Relaxed structures: Pnnm CaCl2(110) on P4mm BaTiO3(210)

1 cell of CaCl2(110) on 1 of BaTiO3(210), with [001] along [001]; the film is strained by −0.8% and −2.5% in the plane and +0.7% along its normal. The learned potential PET-MAD placed the film on the substrate, for up to three pairs of terminations. DFT then relaxed up to 6 Å on each side of the interface, with the rest of the substrate held and the rest of the film rigid, and the same atoms of each slab alone.

The interface (11 Ba, 10 Ca, 20 Cl, 33 O and 11 Ti atoms), relaxed in r2SCAN+rVV10:
85
Lattice="4.0379 0 0 0 8.891 0 0 0 56" pbc="T T F"
O 3.878 2.6 7.094
Ti 2.057 2.871 7.526
O 1.995 7.292 7.537
Ba 4.03 8.812 8.175
O 1.975 4.438 8.273
O 1.952 1.781 8.928
Ti 2.083 6.333 8.982
O 3.945 6.262 9.208
Ba 0.004 3.646 10.115
O 1.95 8.058 10.085
O 3.93 0.906 10.878
Ti 2.094 0.82 11.016
O 1.968 5.273 11.029
O 1.96 2.625 11.801
Ba 0.011 7.054 11.797
O 1.974 0 12.729
Ti 2.087 4.446 12.729
O 3.953 4.446 12.729
Ba 0.013 1.778 13.618
O 1.974 6.224 13.618
O 1.974 3.556 14.507
Ti 2.087 8.002 14.507
O 3.953 8.002 14.507
O 1.974 0.889 15.396
Ba 0.013 5.335 15.396
Ti 2.087 2.667 16.285
O 3.953 2.667 16.285
O 1.974 7.113 16.285
Ba 0.013 0 17.174
O 1.974 4.446 17.174
O 1.974 1.778 18.064
Ti 2.087 6.224 18.064
O 3.953 6.224 18.064
Ba 0.013 3.556 18.953
O 1.974 8.002 18.953
Ti 2.087 0.889 19.842
O 3.953 0.889 19.842
O 1.974 5.335 19.842
O 1.97 2.695 20.741
Ba 0.01 7.137 20.746
O 1.969 0.043 21.584
Ti 2.112 4.479 21.585
O 3.938 4.45 21.656
Ba 0.009 1.729 22.474
O 1.951 6.2 22.501
O 1.972 3.568 23.433
Ti 2.054 7.9 23.441
O 3.954 7.976 23.384
O 1.938 0.825 24.411
Ba 0.017 5.314 24.567
Ti 2.083 2.685 25.017
O 1.974 7.135 25.09
O 3.936 2.488 25.159
Ba 4.008 8.775 25.956
O 1.914 4.059 26.21
Cl 3.986 6.485 28.131
Cl 1.978 0.764 28.295
Ca 1.965 4.597 28.277
Cl 3.987 3.261 29.584
Ca 3.995 0.394 30.149
Cl 1.974 7.478 31.024
Cl 1.972 1.847 31.93
Cl 3.989 5.095 33.324
Ca 3.991 2.411 33.68
Ca 1.972 6.856 33.679
Cl 3.992 8.618 34.037
Cl 1.971 2.684 35.485
Cl 1.972 6.399 36.382
Cl 3.989 0.461 37.832
Ca 1.972 2.223 38.187
Ca 3.991 6.668 38.188
Cl 3.992 3.985 38.545
Cl 1.971 6.942 39.993
Cl 1.972 1.766 40.89
Cl 3.989 4.719 42.34
Ca 3.991 2.035 42.696
Ca 1.972 6.48 42.695
Cl 3.992 8.243 43.053
Cl 1.971 2.444 44.466
Cl 1.97 5.969 45.41
Cl 3.991 0.231 46.71
Ca 1.972 1.96 47.089
Ca 3.988 6.382 47.282
Cl 3.992 3.592 47.872
Cl 1.968 6.872 48.918

The strained slab of Pnnm CaCl2(110) alone (10 Ca and 20 Cl atoms), relaxed in r2SCAN+rVV10:
30
Lattice="4.0379 0 0 0 8.891 0 0 0 34.56" pbc="T T F"
Cl 1.972 6.497 6.55
Cl 3.996 0.887 7.597
Ca 3.991 6.988 8.185
Ca 1.976 2.52 8.379
Cl 3.995 4.249 8.759
Cl 1.974 7.402 10.057
Cl 1.974 2.035 11.002
Cl 3.992 5.128 12.416
Ca 3.994 2.445 12.772
Ca 1.974 6.89 12.771
Cl 3.995 8.652 13.13
Cl 1.974 2.718 14.577
Cl 1.975 6.433 15.474
Cl 3.992 0.495 16.924
Ca 1.974 2.256 17.279
Ca 3.994 6.702 17.28
Cl 3.995 4.019 17.637
Cl 1.974 6.976 19.085
Cl 1.975 1.8 19.982
Cl 3.992 4.753 21.432
Ca 3.994 2.069 21.788
Ca 1.974 6.514 21.787
Cl 3.995 8.277 22.145
Cl 1.974 2.478 23.558
Cl 1.973 6.003 24.502
Cl 3.994 0.265 25.802
Ca 1.974 1.994 26.181
Ca 3.99 6.417 26.374
Cl 3.995 3.626 26.964
Cl 1.971 6.906 28.01

The interface (11 Ba, 10 Ca, 20 Cl, 33 O and 11 Ti atoms), relaxed in r2SCAN+rVV10:
85
Lattice="4.0379 0 0 0 8.891 0 0 0 56" pbc="T T F"
O 1.963 1.147 7.532
Ba 4.011 5.435 7.664
O 3.969 2.899 8.32
O 1.975 7.042 8.386
Ti 2.055 2.573 8.509
Ba 0.012 0.02 8.963
O 1.955 4.552 9.119
Ti 2.047 6.312 10.095
O 3.962 6.265 10.127
O 1.974 1.81 10.17
O 1.954 8.04 11.013
Ba 0.009 3.605 11.066
Ti 2.115 0.859 11.931
O 3.939 0.886 11.893
O 1.971 5.321 11.932
O 1.974 2.667 12.802
Ba 0.013 7.113 12.802
O 1.974 0 13.691
Ti 2.087 4.446 13.691
O 3.953 4.446 13.691
Ba 0.013 1.778 14.581
O 1.974 6.224 14.581
O 1.974 3.556 15.47
Ti 2.087 8.002 15.47
O 3.953 8.002 15.47
O 1.974 0.889 16.359
Ba 0.013 5.335 16.359
Ti 2.087 2.667 17.248
O 3.953 2.667 17.248
O 1.974 7.113 17.248
Ba 0.013 0 18.137
O 1.974 4.446 18.137
O 1.974 1.778 19.026
Ti 2.087 6.224 19.026
O 3.953 6.224 19.026
Ba 0.013 3.556 19.915
O 1.974 8.002 19.915
Ti 2.087 0.889 20.804
O 3.953 0.889 20.804
O 1.974 5.335 20.804
O 1.968 2.713 21.715
Ba 0.011 7.168 21.74
O 1.971 0.045 22.507
Ti 2.099 4.495 22.524
O 3.937 4.45 22.629
Ba 0.012 1.68 23.402
O 1.949 6.173 23.524
O 1.966 3.549 24.447
O 3.93 7.944 24.353
Ti 2.097 7.916 24.58
O 1.95 0.878 25.186
Ba 4.029 5.397 25.331
Ti 2.101 2.498 25.887
O 3.912 2.665 26.204
O 1.986 7.086 26.174
Cl 1.911 4.255 27.599
Cl 3.962 0.481 28.355
Ca 1.944 7.533 28.48
Ca 3.939 3.134 28.983
Cl 3.955 5.951 29.376
Cl 1.923 2.656 30.639
Cl 1.935 8.048 31.416
Cl 3.951 5.109 32.901
Ca 1.934 3.348 33.257
Ca 3.953 7.793 33.257
Cl 3.954 1.585 33.615
Cl 1.934 7.519 35.063
Cl 1.934 3.805 35.96
Cl 3.951 0.851 37.409
Ca 3.953 3.535 37.765
Ca 1.934 7.981 37.764
Cl 3.954 6.218 38.123
Cl 1.934 3.261 39.57
Cl 1.934 8.438 40.467
Cl 3.951 5.485 41.917
Ca 1.934 3.723 42.273
Ca 3.953 8.168 42.273
Cl 3.954 1.961 42.63
Cl 1.934 7.76 44.043
Cl 1.932 4.234 44.987
Cl 3.953 1.082 46.287
Ca 1.934 8.244 46.666
Ca 3.95 3.821 46.859
Cl 3.954 6.611 47.449
Cl 1.931 3.332 48.495
